Relaxed point defects in Sc3GeN2 (P63/mmc)

Each is one defect in a periodic cell, named by the atoms that it adds and removes. Nearby atoms may have rearranged, and its site needn't be the most stable one. Unless it was free, the lattice is the bulk crystal's, which may come from another functional.

One interstitial N atom (Ge14N29Sc42), relaxed in r2SCAN with the lattice free:
85
Lattice="6.4555 5.5906 0 1.6139 -8.3859 0 0 0 -18.6688" pbc="T T T"
Sc 1.613 -2.798 -18.666
Sc 4.843 -2.799 -18.654
Sc 6.458 -0.002 -18.666
Sc 4.843 2.79 -18.666
N 1.614 -4.663 -17.339
N 4.842 -4.664 -17.334
N 3.228 -1.866 -17.334
N 6.458 -1.867 -17.334
N 1.615 0.928 -17.348
N 4.843 0.929 -17.339
N 6.457 3.723 -17.339
Sc 1.615 -6.527 -16.18
Sc 3.228 -3.733 -16.175
Sc 6.458 -3.73 -16.175
Sc 1.616 -0.935 -16.18
Sc 4.841 -0.934 -16.175
Sc 3.227 1.86 -16.18
Sc 6.456 1.86 -16.178
Ge 3.223 -5.607 -14.007
Ge 1.606 -2.795 -14.007
Ge 4.843 -2.799 -14.007
Ge 0.015 -0.002 -14.007
Ge 3.22 0.007 -14.007
Ge 6.464 0.002 -14.007
Ge 4.844 2.782 -14.007
Sc 1.615 -6.527 -11.833
Sc 3.228 -3.733 -11.839
Sc 6.458 -3.73 -11.839
Sc 1.616 -0.934 -11.833
Sc 4.841 -0.934 -11.839
Sc 3.227 1.86 -11.833
Sc 6.456 1.86 -11.835
N 1.614 -4.663 -10.674
N 4.842 -4.664 -10.679
N 3.228 -1.866 -10.679
N 6.458 -1.867 -10.679
N 1.615 0.928 -10.666
N 4.843 0.929 -10.674
N 6.457 3.723 -10.674
Sc 4.843 -2.799 -9.359
Sc 3.226 -5.598 -9.339
Sc 1.613 -2.798 -9.348
Sc 0.005 -0.004 -9.339
Sc 3.227 0 -9.339
Sc 6.458 -0.002 -9.348
Sc 4.843 2.79 -9.348
N 1.611 -6.519 -8.011
N 3.229 -3.73 -8.029
N 6.455 -3.731 -8.029
N 1.61 -0.942 -8.011
N 4.843 -0.936 -8.029
N 3.237 1.859 -8.011
N 6.456 1.86 -8.006
Sc 4.844 -4.657 -6.876
Sc 3.233 -1.871 -6.876
Sc 6.451 -1.869 -6.876
Sc 1.615 -4.649 -6.849
Sc 1.615 0.928 -6.793
Sc 4.855 0.921 -6.849
Sc 6.444 3.717 -6.849
Ge 3.252 -5.458 -4.672
Ge 4.843 -2.799 -4.672
Ge 7.941 -2.847 -4.672
Ge 1.634 -2.635 -4.672
Ge 3.335 -0.091 -4.672
Ge 6.589 -0.102 -4.672
N 1.615 0.928 -4.672
Ge 4.691 2.726 -4.672
Sc 1.615 0.928 -2.552
Sc 4.844 -4.657 -2.469
Sc 1.615 -4.649 -2.495
Sc 3.233 -1.871 -2.469
Sc 6.451 -1.869 -2.469
Sc 4.855 0.921 -2.495
Sc 6.444 3.717 -2.495
N 1.611 -6.519 -1.334
N 3.229 -3.73 -1.315
N 6.455 -3.731 -1.315
N 1.61 -0.942 -1.334
N 4.843 -0.936 -1.315
N 3.237 1.859 -1.334
N 6.456 1.86 -1.338
Sc 3.226 -5.598 -0.006
Sc 0.005 -0.004 -0.006
Sc 3.227 0 -0.006
